Relaxed surfaces of Ti3B5Cd (P-3m1)

Miller indices refer to the conventional cell with roughly a = 3.0 Å, c = 23.3 Å. A slab's termination, or an adsorbate's site, needn't be the most stable one. Unless it was free, the lattice is the bulk crystal's, which may come from another functional.

A (0001) slab (10 B, 2 Cd and 6 Ti atoms), relaxed in r2SCAN:
18
Lattice="3.0318 0 0 -1.5159 2.6256 0 0 0 35.507" pbc="T T F"
Cd 1.516 0.875 7.297
Ti 0 0 9.758
B 1.516 0.875 11.296
B 0 1.75 11.288
Ti 0 0 12.914
B 1.516 0.875 14.532
B 0 1.75 14.528
Ti 0 0 16.148
B 1.516 0.875 17.755
B 0 1.75 17.752
Ti 0 0 19.359
B 1.516 0.875 20.979
B 0 1.75 20.975
Ti 0 0 22.593
B 1.516 0.875 24.219
B 0 1.75 24.211
Ti 0 0 25.749
Cd 0 1.75 28.21

A (01-14) slab (50 B, 10 Cd and 30 Ti atoms), relaxed in r2SCAN:
90
Lattice="3.0318 0 0 0 25.6386 0 0 0 27.5049" pbc="T T F"
Ti 0 17.028 7.564
B 1.516 18.666 7.664
B 0 19.13 8.299
B 1.516 4.259 8.466
Cd 1.516 11.515 8.476
Ti 1.516 20.932 8.562
B 0 22.598 8.702
Cd 0 8.868 8.826
Ti 0 14.123 8.769
B 0 4.462 8.926
B 1.516 15.834 8.871
Ti 1.516 6.327 9.243
B 1.516 23.092 9.315
Ti 0 24.916 9.56
B 1.516 0.961 9.678
B 0 16.196 9.694
Ti 1.516 17.984 9.89
B 0 19.826 9.971
B 0 1.423 10.326
Ti 1.516 3.271 10.475
B 0 5.143 10.585
B 1.516 20.181 10.778
Ti 0 21.989 10.933
B 1.516 23.815 10.973
Ti 1.516 15.103 11.075
Cd 0 12.492 11.163
B 0 16.858 11.337
B 1.516 5.511 11.395
Cd 1.516 9.846 11.371
Ti 0 7.27 11.533
B 0 24.182 11.771
Ti 1.516 0.36 11.914
B 0 2.182 11.953
B 1.516 17.228 12.124
Ti 0 19.064 12.258
B 1.516 20.886 12.386
B 1.516 2.567 12.737
Ti 0 4.406 12.852
B 1.516 6.245 12.989
B 0 21.259 13.173
Ti 1.516 23.089 13.264
B 0 24.91 13.364
Ti 0 16.194 13.537
Cd 1.516 13.621 13.662
B 1.516 17.941 13.726
B 0 6.622 13.779
Cd 0 10.942 13.843
Ti 1.516 8.369 13.968
B 1.516 25.292 14.141
Ti 0 1.474 14.241
B 1.516 3.304 14.332
B 0 18.318 14.516
Ti 1.516 20.157 14.653
B 0 21.996 14.768
B 0 3.677 15.119
Ti 1.516 5.499 15.247
B 0 7.336 15.381
B 1.516 22.381 15.552
Ti 0 24.203 15.591
B 1.516 0.381 15.734
Ti 1.516 17.293 15.972
Cd 0 14.718 16.134
B 0 19.053 16.11
B 1.516 7.705 16.168
Cd 1.516 12.071 16.342
Ti 0 9.46 16.43
B 0 0.748 16.532
Ti 1.516 2.575 16.572
B 0 4.382 16.727
B 1.516 19.421 16.92
Ti 0 21.293 17.029
B 1.516 23.141 17.179
B 1.516 4.737 17.534
Ti 0 6.579 17.614
B 1.516 8.367 17.811
B 0 23.602 17.827
Ti 1.516 25.286 17.945
B 0 1.471 18.19
Ti 0 18.236 18.262
B 0 8.729 18.634
B 1.516 20.101 18.579
Ti 1.516 10.44 18.736
Cd 1.516 15.695 18.679
B 1.516 1.965 18.803
Ti 0 3.631 18.943
Cd 0 13.048 19.029
B 0 20.304 19.039
B 1.516 5.433 19.206
B 0 5.897 19.84
Ti 1.516 7.535 19.941

A (10-13) slab (50 B, 10 Cd and 30 Ti atoms), relaxed in r2SCAN:
90
Lattice="3.0318 0 0 1.5159 24.6796 0 0 0 31.3204" pbc="T T F"
B 1.516 5.667 7.677
B 3.032 5.5 8.15
Ti 1.516 3.607 8.603
B 3.032 1.965 8.941
B 1.516 1.582 9.611
Ti 1.516 6.687 9.618
B 3.032 4.927 9.864
Ti 1.516 24.493 10.053
Cd 3.032 11.863 10.232
B 3.032 22.85 10.368
B 1.516 4.66 10.717
Cd 3.032 8.852 10.907
B 1.516 22.423 11.027
Ti 3.032 2.881 11.08
B 1.516 1.067 11.343
Ti 3.032 20.642 11.467
B 1.516 18.967 11.775
Ti 1.516 13.737 11.914
Ti 3.032 5.873 11.993
B 3.032 0.799 12.18
B 1.516 4.149 12.394
B 3.032 18.558 12.442
Ti 3.032 23.689 12.52
Cd 1.516 10.869 12.712
B 1.516 21.883 12.756
Ti 1.516 16.803 12.878
B 3.032 15.002 13.096
B 3.032 3.881 13.225
Ti 1.516 2.061 13.545
Cd 1.516 7.902 13.549
B 3.032 21.601 13.586
B 3.032 0.259 13.846
B 1.516 14.709 13.943
Ti 1.516 19.817 13.925
Ti 3.032 12.98 14.23
B 3.032 18.022 14.173
Ti 1.516 5.05 14.533
B 3.032 24.651 14.664
B 3.032 3.321 14.887
B 1.516 17.726 14.995
Ti 1.516 22.845 14.954
Cd 3.032 10.064 15.218
Ti 3.032 15.918 15.295
B 3.032 21.057 15.255
B 1.516 14.101 15.61
B 1.516 3.037 15.71
Ti 3.032 1.22 16.025
Cd 3.032 7.073 16.102
B 1.516 20.76 16.066
B 3.032 24.092 16.325
B 3.032 13.816 16.434
Ti 3.032 18.972 16.366
B 1.516 17.166 16.657
Ti 1.516 12.088 16.787
Ti 3.032 4.158 17.091
B 1.516 23.796 17.148
B 1.516 2.428 17.377
Ti 3.032 22 17.395
B 3.032 16.878 17.474
B 1.516 20.216 17.734
Cd 1.516 9.236 17.772
Ti 1.516 15.076 17.776
B 3.032 13.257 18.096
B 3.032 2.136 18.225
Ti 1.516 0.335 18.443
Cd 1.516 6.269 18.608
B 3.032 19.935 18.565
Ti 1.516 18.128 18.8
B 1.516 12.989 18.926
B 1.516 23.259 18.879
B 3.032 16.338 19.14
Ti 3.032 11.265 19.327
Ti 1.516 3.401 19.406
B 3.032 22.85 19.546
Ti 1.516 21.176 19.854
B 1.516 16.07 19.978
Ti 3.032 14.257 20.24
B 3.032 19.395 20.293
Cd 3.032 8.285 20.414
B 1.516 12.477 20.604
B 1.516 18.967 20.953
Cd 3.032 5.275 21.089
Ti 3.032 17.324 21.268
B 3.032 12.211 21.456
Ti 1.516 10.45 21.703
B 1.516 15.556 21.709
B 3.032 15.172 22.379
Ti 1.516 13.531 22.718
B 3.032 11.637 23.17
B 1.516 11.47 23.643

A (01-13) slab (50 B, 10 Cd and 30 Ti atoms), relaxed in r2SCAN with the first 50 atoms held:
90
Lattice="3.0318 0 0 -1.5159 24.6796 0 0 0 30.0254" pbc="T T F"
B 1.516 1.397 11.695
B 1.516 22.745 11.893
Ti 0 3.195 12.013
B 0 8.354 12.122
B 1.516 5.006 12.327
Ti 1.516 10.079 12.465
Cd 0 12.653 12.522
Cd 1.516 15.379 12.527
Ti 0 17.952 12.584
B 0 23.026 12.722
B 1.516 19.678 12.926
Ti 0 0.157 13.036
B 0 5.287 13.155
B 1.516 1.955 13.354
Ti 1.516 7.097 13.469
B 0 8.903 13.784
B 0 19.966 13.753
Ti 1.516 21.773 14.068
B 0 2.235 14.183
B 0 23.583 14.382
Ti 1.516 4.033 14.501
B 1.516 9.192 14.611
B 0 5.844 14.815
Ti 0 10.917 14.953
Cd 1.516 13.491 15.01
Cd 0 16.217 15.015
Ti 1.516 18.79 15.072
B 1.516 23.864 15.211
B 0 20.516 15.415
Ti 1.516 0.995 15.524
B 1.516 6.125 15.644
B 0 2.793 15.842
Ti 0 7.935 15.958
B 1.516 20.804 16.241
B 1.516 9.741 16.273
Ti 0 22.611 16.556
B 1.516 3.073 16.671
B 1.516 24.421 16.87
Ti 0 4.871 16.989
B 0 10.03 17.099
B 1.516 6.682 17.303
Ti 1.516 11.755 17.441
Cd 0 14.329 17.498
Cd 1.516 17.055 17.504
Ti 0 19.628 17.56
B 1.516 0.022 17.699
B 1.516 21.353 17.903
Ti 0 1.833 18.013
B 0 6.963 18.132
B 1.516 3.631 18.331
B 1.516 3.465 7.623
B 0 3.623 8.106
Ti 1.516 5.506 8.562
B 0 7.186 8.89
B 1.516 7.574 9.54
Ti 1.516 2.41 9.594
B 0 4.195 9.827
Cd 0 14.558 9.828
Cd 1.516 11.847 9.904
Ti 0 9.241 10.014
Ti 1.516 17.214 10.128
B 0 18.763 10.495
B 1.516 4.47 10.668
Ti 0 24.031 10.699
B 0 1.084 10.853
Ti 0 6.268 11.023
B 1.516 19.189 11.193
B 1.516 8.074 11.292
Ti 0 20.925 11.639
Ti 1.516 8.776 18.383
B 0 21.625 18.73
B 0 10.521 18.825
Ti 1.516 23.424 19.002
B 0 3.923 19.167
B 1.516 0.542 19.369
Ti 1.516 5.708 19.39
B 1.516 10.945 19.524
Ti 0 12.488 19.904
Ti 1.516 20.437 19.994
Cd 0 17.839 20.124
B 0 0.796 20.222
Cd 1.516 15.138 20.2
Ti 1.516 2.635 20.486
B 0 22.103 20.475
B 0 4.545 20.865
B 1.516 22.491 21.13
B 1.516 4.668 21.379
Ti 0 24.148 21.46
B 0 1.307 21.962
B 1.516 1.528 22.431

A (10-10) slab (40 B, 8 Cd and 24 Ti atoms), relaxed in r2SCAN with the first 30 atoms held:
72
Lattice="3.0318 0 0 0 23.3889 0 0 0 25.2024" pbc="T T F"
B 0 0 10.851
B 0 3.219 10.851
B 0 6.447 10.851
Cd 0 10.404 10.851
B 0 16.932 10.851
B 0 20.168 10.851
B 1.516 0 11.726
B 1.516 3.22 11.726
B 1.516 6.457 11.726
Cd 1.516 12.985 11.726
B 1.516 16.942 11.726
B 1.516 20.17 11.726
Ti 0 1.603 12.601
Ti 0 4.836 12.601
Ti 0 7.983 12.601
Ti 0 15.406 12.601
Ti 0 18.553 12.601
Ti 0 21.786 12.601
B 1.516 0 13.476
B 1.516 3.219 13.476
B 1.516 6.447 13.476
Cd 1.516 10.404 13.476
B 1.516 16.932 13.476
B 1.516 20.168 13.476
B 0 0 14.352
B 0 3.22 14.352
B 0 6.457 14.352
Cd 0 12.985 14.352
B 0 16.942 14.352
B 0 20.17 14.352
Ti 0 1.611 7.496
Ti 0 7.959 7.494
Ti 0 18.585 7.487
Cd 1.516 10.464 8.066
B 1.516 0.146 8.261
B 1.516 3.073 8.258
B 1.516 6.591 8.25
B 1.516 17.127 8.269
B 1.516 20.042 8.259
Cd 0 13.005 8.908
B 0 16.945 9.042
B 0 3.236 9.053
B 0 6.431 9.071
B 0 20.188 9.057
B 0 23.382 9.056
Ti 1.516 15.439 9.936
Ti 1.516 4.824 9.975
Ti 1.516 8.004 10.012
Ti 1.516 21.782 9.967
Ti 1.516 1.612 10.057
Ti 1.516 18.566 10.061
Ti 1.516 4.823 15.141
Ti 1.516 21.777 15.145
Ti 1.516 1.606 15.236
Ti 1.516 15.385 15.19
Ti 1.516 18.565 15.228
Ti 1.516 7.95 15.267
B 0 0.007 16.146
B 0 3.201 16.146
B 0 16.958 16.132
B 0 20.153 16.15
B 0 6.444 16.161
Cd 0 10.384 16.294
B 1.516 3.347 16.943
B 1.516 6.262 16.933
B 1.516 20.316 16.944
B 1.516 23.243 16.942
B 1.516 16.797 16.952
Cd 1.516 12.925 17.137
Ti 0 4.803 17.715
Ti 0 15.43 17.708
Ti 0 21.778 17.707

A (01-13) slab (50 B, 10 Cd and 30 Ti atoms), relaxed in r2SCAN with the first 35 atoms held:
90
Lattice="3.0318 0 0 -1.5159 24.6796 0 0 0 27.54" pbc="T T F"
B 0 18.84 11.469
Ti 0 23.998 11.578
B 1.516 4.449 11.698
B 0 1.117 11.896
Ti 0 6.259 12.011
B 1.516 8.065 12.327
B 1.516 19.128 12.295
Ti 0 20.935 12.61
B 1.516 1.397 12.725
B 1.516 22.745 12.924
Ti 0 3.195 13.043
B 0 8.354 13.153
B 1.516 5.006 13.357
Ti 1.516 10.079 13.495
Cd 0 12.653 13.552
Cd 1.516 15.379 13.557
Ti 0 17.952 13.614
B 0 23.026 13.753
B 1.516 19.678 13.957
Ti 0 0.157 14.066
B 0 5.287 14.186
B 1.516 1.955 14.384
Ti 1.516 7.097 14.5
B 0 8.903 14.815
B 0 19.966 14.783
Ti 1.516 21.773 15.098
B 0 2.235 15.213
B 0 23.583 15.412
Ti 1.516 4.033 15.531
B 1.516 9.192 15.641
B 0 5.844 15.845
Ti 0 10.917 15.984
Cd 1.516 13.491 16.04
Cd 0 16.217 16.046
Ti 1.516 18.79 16.103
B 1.516 6.591 7.621
Ti 0 19.395 7.752
B 1.516 21.036 8.011
B 0 6.745 8.1
Ti 0 1.609 8.203
Cd 1.516 13.771 8.232
B 1.516 3.232 8.449
Cd 0 11.118 8.409
Ti 1.516 8.564 8.613
Ti 0 16.35 8.689
B 0 21.419 8.695
B 1.516 18.06 8.923
Ti 1.516 23.157 9.149
B 0 3.605 9.162
B 1.516 0.282 9.389
Ti 1.516 5.403 9.521
B 0 7.242 9.823
B 0 18.34 9.778
Ti 1.516 20.107 10.149
B 0 0.561 10.228
B 0 21.921 10.433
Ti 1.516 2.342 10.592
B 1.516 7.515 10.667
B 0 4.162 10.868
Ti 0 9.25 10.991
Cd 1.516 11.828 11.026
Cd 0 14.501 10.973
Ti 1.516 17.111 11.049
B 1.516 22.2 11.259
B 1.516 23.865 16.24
B 0 20.515 16.44
Ti 1.516 0.989 16.516
B 1.516 6.131 16.673
B 0 2.782 16.884
Ti 0 7.948 16.946
B 1.516 9.725 17.307
B 1.516 20.785 17.285
Ti 0 22.612 17.583
B 1.516 3.052 17.732
B 1.516 24.398 17.946
Ti 0 4.898 18.009
B 0 10.012 18.151
B 1.516 6.688 18.379
Ti 1.516 11.722 18.37
Ti 0 19.469 18.494
B 1.516 0.079 18.651
Cd 1.516 16.92 18.665
Cd 0 14.283 18.788
Ti 0 1.708 18.973
B 1.516 21.281 19.007
B 0 7.048 19.095
Ti 1.516 8.684 19.337
B 1.516 3.585 19.469
B 0 21.44 19.488
B 0 3.782 19.941

A (01-12) slab (50 B, 10 Cd and 30 Ti atoms), relaxed in r2SCAN with the first 50 atoms held:
90
Lattice="3.0318 0 0 0 23.9711 0 0 0 30.4805" pbc="T T F"
B 1.516 7.632 11.766
Ti 0 2.715 11.974
B 0 18.438 12.031
B 1.516 21.789 12.176
B 1.516 4.483 12.474
B 0 7.834 12.618
Ti 0 23.557 12.676
B 1.516 18.639 12.883
Ti 1.516 9.514 13.138
B 1.516 1.342 13.179
B 0 4.676 13.327
Ti 0 20.403 13.384
Cd 0 12.068 13.462
Cd 1.516 14.779 13.75
Ti 1.516 6.444 13.827
B 1.516 22.171 13.884
B 0 1.534 14.033
Ti 0 17.333 14.074
B 0 8.208 14.328
Ti 1.516 3.29 14.535
B 1.516 19.013 14.593
B 0 22.364 14.738
B 0 5.058 15.035
Ti 1.516 0.161 15.238
B 1.516 8.409 15.18
B 0 19.215 15.445
B 0 1.917 15.741
Ti 0 10.09 15.7
B 1.516 5.251 15.889
Ti 1.516 20.979 15.946
Cd 1.516 12.643 16.023
Cd 0 15.354 16.312
Ti 0 7.019 16.389
B 0 22.746 16.446
B 1.516 2.109 16.594
Ti 1.516 17.908 16.635
B 1.516 8.783 16.89
Ti 0 3.865 17.097
B 0 19.588 17.155
B 1.516 22.94 17.3
B 1.516 5.633 17.597
B 0 8.984 17.742
Ti 0 0.737 17.8
B 1.516 19.79 18.007
B 1.516 2.492 18.303
Ti 1.516 10.665 18.262
B 0 5.826 18.451
Ti 0 21.554 18.508
Cd 0 13.218 18.585
Cd 1.516 15.929 18.874
B 1.516 3.443 7.631
B 0 3.547 8.129
Ti 1.516 5.37 8.78
B 0 7.005 9.282
Ti 1.516 2.183 9.48
B 0 3.933 9.903
B 1.516 7.323 9.969
Ti 1.516 22.987 10.249
B 0 0.73 10.591
Ti 0 8.929 10.613
B 1.516 4.119 10.767
Cd 1.516 11.53 10.767
Cd 0 14.226 10.951
Ti 1.516 19.851 10.958
Ti 0 5.87 11.307
B 0 21.586 11.306
B 1.516 0.951 11.449
Ti 1.516 16.76 11.609
Ti 1.516 7.602 18.887
B 1.516 23.312 19.027
B 0 2.705 19.161
Ti 0 18.45 19.181
B 0 9.287 19.504
Ti 1.516 4.458 19.567
B 1.516 20.13 19.71
B 0 23.499 19.89
B 1.516 9.631 20.245
Ti 1.516 1.314 20.339
B 0 20.29 20.577
Ti 0 11.112 20.801
B 0 3.16 20.913
Ti 1.516 22.055 21.06
B 1.516 3.236 21.439
Cd 1.516 13.671 21.385
Cd 0 16.3 21.556
Ti 1.516 18.844 21.631
B 0 23.882 21.649
B 1.516 0.039 22.173
B 0 20.565 22.348
B 1.516 20.697 22.841

A (01-13) slab (50 B, 10 Cd and 30 Ti atoms), relaxed in r2SCAN:
90
Lattice="3.0318 0 0 -1.5159 24.6796 0 0 0 27.1095" pbc="T T F"
B 1.516 6.545 7.569
Ti 0 19.329 7.802
B 0 24.487 7.853
B 0 6.71 8.047
Ti 0 1.442 8.111
B 1.516 20.927 8.054
Cd 1.516 13.748 8.226
B 1.516 3.163 8.446
Cd 0 11.089 8.366
Ti 1.516 8.526 8.553
Ti 0 16.317 8.746
B 0 21.356 8.724
B 1.516 18.012 8.994
B 0 3.538 9.123
Ti 1.516 23.175 9.057
B 1.516 0.263 9.48
Ti 1.516 5.362 9.474
B 0 7.213 9.769
B 0 18.305 9.843
Ti 1.516 20.074 10.206
B 0 0.539 10.29
B 0 21.915 10.439
Ti 1.516 2.332 10.601
B 1.516 7.497 10.613
B 0 4.139 10.827
Ti 0 9.236 10.92
Cd 1.516 11.815 10.988
Cd 0 14.473 10.99
Ti 1.516 17.083 11.12
B 1.516 22.181 11.278
B 0 18.815 11.537
Ti 0 23.979 11.619
B 1.516 4.44 11.652
B 0 1.098 11.931
Ti 0 6.26 11.958
B 1.516 8.073 12.272
B 1.516 19.107 12.354
B 1.516 1.393 12.736
Ti 0 20.925 12.657
Ti 0 3.206 13.03
B 1.516 22.73 12.957
B 0 8.365 13.095
B 1.516 5.014 13.319
Ti 1.516 10.093 13.445
Cd 0 12.67 13.538
Cd 1.516 15.362 13.571
Ti 0 17.939 13.664
B 0 23.018 13.79
B 1.516 19.666 14.014
Ti 0 0.146 14.079
B 0 5.302 14.153
B 1.516 1.959 14.373
Ti 1.516 7.107 14.452
B 0 8.925 14.756
B 0 19.959 14.838
B 0 2.254 15.178
Ti 1.516 21.772 15.151
Ti 1.516 4.053 15.49
B 0 23.592 15.457
B 1.516 9.216 15.573
B 0 5.85 15.831
Ti 0 10.949 15.989
Cd 1.516 13.558 16.119
Cd 0 16.216 16.121
Ti 1.516 18.796 16.19
B 1.516 23.893 16.282
Ti 1.516 1.02 16.509
B 0 20.534 16.496
B 1.516 6.116 16.671
B 0 2.813 16.82
Ti 0 7.957 16.904
B 1.516 9.726 17.266
B 1.516 20.819 17.341
B 1.516 3.089 17.629
Ti 0 22.669 17.636
B 1.516 24.493 17.987
Ti 0 4.856 18.052
B 0 10.02 18.115
B 1.516 6.676 18.386
Ti 1.516 11.715 18.364
Ti 0 19.506 18.556
B 1.516 0.189 18.663
Cd 1.516 16.942 18.744
Cd 0 14.284 18.883
Ti 0 1.91 18.999
B 0 7.104 19.056
B 1.516 21.322 19.063
B 1.516 3.544 19.257
Ti 1.516 8.703 19.308
B 0 21.487 19.541

A (10-12) slab (50 B, 10 Cd and 30 Ti atoms), relaxed in r2SCAN:
90
Lattice="3.0318 0 0 0 23.9711 0 0 0 27.0659" pbc="T T F"
Ti 0 18.095 7.492
B 0 2.392 7.669
Ti 1.516 7.149 7.72
B 1.516 22.861 7.66
Cd 0 12.347 7.867
B 1.516 16.515 7.906
B 1.516 2.207 8.139
Ti 0 21.304 8.092
B 0 5.652 8.18
B 0 16.174 8.614
B 1.516 19.507 8.559
Ti 0 0.292 8.684
Cd 0 9.461 8.745
B 1.516 5.362 8.963
Ti 1.516 14.528 9.182
B 1.516 22.595 9.323
B 0 19.309 9.423
Ti 0 3.632 9.508
B 1.516 1.781 9.897
Ti 1.516 17.573 9.961
Ti 0 6.698 10.199
B 0 22.41 10.154
Cd 1.516 11.687 10.398
B 0 15.786 10.388
Ti 1.516 20.661 10.645
B 1.516 5.001 10.696
B 0 1.603 10.768
B 1.516 15.586 11.24
B 0 18.927 11.153
Ti 1.516 23.81 11.313
B 0 4.798 11.546
Cd 1.516 8.856 11.501
Ti 0 13.898 11.731
B 0 22.047 11.844
Ti 1.516 3.001 12.008
B 1.516 18.722 12.005
B 0 1.23 12.496
Ti 0 16.949 12.487
B 1.516 21.856 12.685
Ti 1.516 6.066 12.765
Cd 0 11.123 12.979
B 1.516 15.177 12.958
Ti 0 20.097 13.201
B 0 4.384 13.255
B 1.516 1.035 13.356
B 1.516 18.335 13.71
B 0 14.986 13.811
Ti 0 23.244 13.865
B 1.516 4.193 14.108
Cd 0 8.246 14.087
Ti 1.516 13.304 14.301
B 1.516 21.485 14.38
Ti 0 2.421 14.579
B 0 18.139 14.57
B 1.516 0.648 15.061
Ti 1.516 16.369 15.058
B 0 21.294 15.222
Ti 0 5.471 15.335
B 0 14.572 15.52
Cd 1.516 10.514 15.565
B 1.516 3.783 15.826
Ti 1.516 19.531 15.753
B 0 0.442 15.913
B 0 17.767 16.297
B 1.516 14.369 16.37
Ti 1.516 22.68 16.421
B 0 3.584 16.678
Cd 1.516 7.683 16.668
Ti 0 12.672 16.867
B 0 20.931 16.912
Ti 1.516 1.796 17.105
B 1.516 17.588 17.169
B 0 0.061 17.643
Ti 0 15.738 17.558
B 1.516 20.746 17.742
Ti 1.516 4.842 17.884
B 1.516 14.008 18.103
Cd 0 9.909 18.321
Ti 0 19.078 18.382
B 0 3.196 18.452
B 1.516 23.834 18.507
B 0 13.717 18.886
B 1.516 17.163 18.927
Ti 0 22.037 18.974
B 1.516 2.854 19.16
Cd 0 7.023 19.199
Ti 1.516 12.22 19.346
B 0 16.978 19.397
B 1.516 20.479 19.405
Ti 0 1.275 19.574

A (10-10) slab (40 B, 8 Cd and 24 Ti atoms), relaxed in r2SCAN with the first 42 atoms held:
72
Lattice="3.0318 0 0 0 23.3889 0 0 0 28.7032" pbc="T T F"
Ti 0 1.603 11.726
Ti 0 4.836 11.726
Ti 0 7.983 11.726
Ti 0 15.406 11.726
Ti 0 18.553 11.726
Ti 0 21.786 11.726
B 1.516 0 12.601
B 1.516 3.219 12.601
B 1.516 6.447 12.601
Cd 1.516 10.404 12.601
B 1.516 16.932 12.601
B 1.516 20.168 12.601
B 0 0 13.476
B 0 3.22 13.476
B 0 6.457 13.476
Cd 0 12.985 13.476
B 0 16.942 13.476
B 0 20.17 13.476
Ti 1.516 1.603 14.352
Ti 1.516 4.836 14.352
Ti 1.516 7.983 14.352
Ti 1.516 15.406 14.352
Ti 1.516 18.553 14.352
Ti 1.516 21.786 14.352
B 0 0 15.227
B 0 3.219 15.227
B 0 6.447 15.227
Cd 0 10.404 15.227
B 0 16.932 15.227
B 0 20.168 15.227
B 1.516 0 16.102
B 1.516 3.22 16.102
B 1.516 6.457 16.102
Cd 1.516 12.985 16.102
B 1.516 16.942 16.102
B 1.516 20.17 16.102
Ti 0 1.603 16.977
Ti 0 4.836 16.977
Ti 0 7.983 16.977
Ti 0 15.406 16.977
Ti 0 18.553 16.977
Ti 0 21.786 16.977
B 1.516 3.156 7.621
B 1.516 6.538 7.657
B 0 3.107 8.135
B 0 6.573 8.171
Ti 1.516 4.841 9.111
Ti 1.516 1.505 9.186
Ti 1.516 8.097 9.219
B 0 3.177 9.947
Cd 0 10.551 9.876
B 0 0.053 10.026
B 0 6.484 9.967
Cd 1.516 13.085 10.604
B 1.516 3.196 10.837
B 1.516 23.291 10.79
B 1.516 6.458 10.851
B 1.516 0.098 17.913
B 1.516 16.931 17.852
B 1.516 20.193 17.866
Cd 1.516 10.304 18.1
B 0 16.904 18.737
B 0 23.336 18.677
Cd 0 12.838 18.827
B 0 20.212 18.757
Ti 1.516 15.292 19.484
Ti 1.516 21.884 19.518
Ti 1.516 18.548 19.592
B 0 16.816 20.532
B 0 20.282 20.568
B 1.516 16.851 21.046
B 1.516 20.233 21.082

A (01-11) slab (40 B, 8 Cd and 24 Ti atoms), relaxed in r2SCAN:
72
Lattice="3.0318 0 0 -1.5159 23.5358 0 0 0 24.8358" pbc="T T F"
B 1.516 6.598 7.488
Cd 0 13.276 7.455
Ti 1.516 21.835 7.61
B 1.516 3.234 7.878
B 0 6.698 7.996
Ti 1.516 18.689 8.019
B 0 23.368 8.155
Ti 1.516 15.635 8.301
B 0 3.276 8.395
B 0 20.348 8.573
Ti 1.516 8.34 8.837
B 0 0.076 8.917
B 0 17.215 8.924
Ti 1.516 5.109 9.137
Cd 0 10.819 9.212
B 1.516 20.463 9.448
Ti 1.516 1.762 9.589
B 0 6.837 9.787
B 1.516 17.306 9.818
Ti 0 22.135 10.128
B 0 3.545 10.172
Cd 1.516 13.365 10.17
Ti 0 18.978 10.52
B 0 0.326 10.691
B 1.516 6.93 10.663
Ti 0 15.868 10.8
B 1.516 3.68 11.036
B 1.516 20.674 11.203
Ti 0 8.551 11.35
B 1.516 0.461 11.547
B 1.516 17.464 11.572
Ti 0 5.423 11.722
Cd 1.516 11.03 11.992
Ti 0 2.181 12.149
B 0 20.797 12.066
B 1.516 7.135 12.399
B 0 17.572 12.437
Ti 1.516 22.526 12.687
B 1.516 3.911 12.769
Cd 0 13.677 12.843
Ti 1.516 19.285 13.114
B 1.516 0.711 13.289
B 0 7.243 13.263
Ti 1.516 16.157 13.486
B 0 4.034 13.633
B 0 21.028 13.799
Ti 1.516 8.839 14.035
B 0 0.846 14.145
B 0 17.777 14.173
Ti 1.516 5.729 14.316
Ti 1.516 2.572 14.708
Cd 0 11.342 14.666
B 1.516 21.162 14.664
B 0 7.402 15.018
B 1.516 17.871 15.048
Ti 0 22.945 15.246
B 0 4.244 15.387
Cd 1.516 13.889 15.624
Ti 0 19.598 15.698
B 0 1.095 15.919
B 1.516 7.492 15.912
Ti 0 16.368 15.999
B 1.516 4.36 16.263
B 1.516 21.431 16.44
Ti 0 9.073 16.535
B 1.516 1.339 16.68
Ti 0 6.018 16.817
B 1.516 18.01 16.84
B 0 21.473 16.958
Ti 0 2.872 17.226
B 0 18.109 17.348
Cd 1.516 11.431 17.381

A (10-11) slab (40 B, 8 Cd and 24 Ti atoms), relaxed in r2SCAN:
72
Lattice="3.0318 0 0 1.5159 23.5358 0 0 0 24.8381" pbc="T T F"
B 1.516 16.726 7.454
Ti 1.516 1.421 7.618
Cd 3.032 12.612 7.737
B 1.516 20.027 7.868
Ti 1.516 4.565 8.037
B 3.032 16.595 7.958
B 1.516 23.424 8.157
Ti 1.516 7.585 8.361
B 3.032 19.99 8.389
B 3.032 2.902 8.586
Ti 1.516 14.932 8.753
B 3.032 23.178 8.918
B 3.032 6.015 8.964
Cd 3.032 9.948 9.057
Ti 1.516 18.16 9.129
B 1.516 2.783 9.462
Ti 1.516 21.493 9.585
B 3.032 16.408 9.754
B 1.516 5.918 9.855
Ti 3.032 1.112 10.135
B 3.032 19.714 10.163
Cd 1.516 12.316 10.367
Ti 3.032 4.255 10.544
B 1.516 16.32 10.627
B 3.032 22.922 10.692
Ti 3.032 7.353 10.84
B 1.516 19.576 11.027
B 1.516 2.567 11.218
Ti 3.032 14.701 11.337
B 1.516 22.785 11.548
B 1.516 5.756 11.604
Ti 3.032 17.829 11.698
Cd 1.516 9.661 11.834
B 3.032 2.44 12.08
Ti 3.032 21.067 12.146
B 1.516 16.119 12.367
B 3.032 5.66 12.471
Ti 1.516 0.711 12.693
B 1.516 19.338 12.758
Cd 3.032 12.117 13.004
Ti 1.516 3.95 13.14
B 3.032 16.022 13.234
B 1.516 22.529 13.29
Ti 1.516 7.077 13.501
B 3.032 19.211 13.62
B 3.032 2.202 13.811
Ti 1.516 14.426 13.998
B 3.032 22.393 14.146
B 3.032 5.459 14.211
Ti 1.516 17.523 14.294
Cd 3.032 9.462 14.471
B 1.516 2.064 14.675
Ti 1.516 20.666 14.703
B 3.032 15.86 14.983
B 1.516 5.37 15.084
Ti 3.032 0.285 15.253
B 3.032 18.996 15.376
Ti 3.032 3.619 15.709
Cd 1.516 11.83 15.781
B 1.516 15.763 15.874
B 3.032 22.137 15.921
Ti 3.032 6.846 16.085
B 1.516 18.876 16.252
B 1.516 1.789 16.449
Ti 3.032 14.194 16.478
B 1.516 21.891 16.681
Ti 3.032 17.214 16.801
B 1.516 5.183 16.88
B 3.032 1.751 16.97
Cd 1.516 9.167 17.101
Ti 3.032 20.357 17.22
B 3.032 5.052 17.384
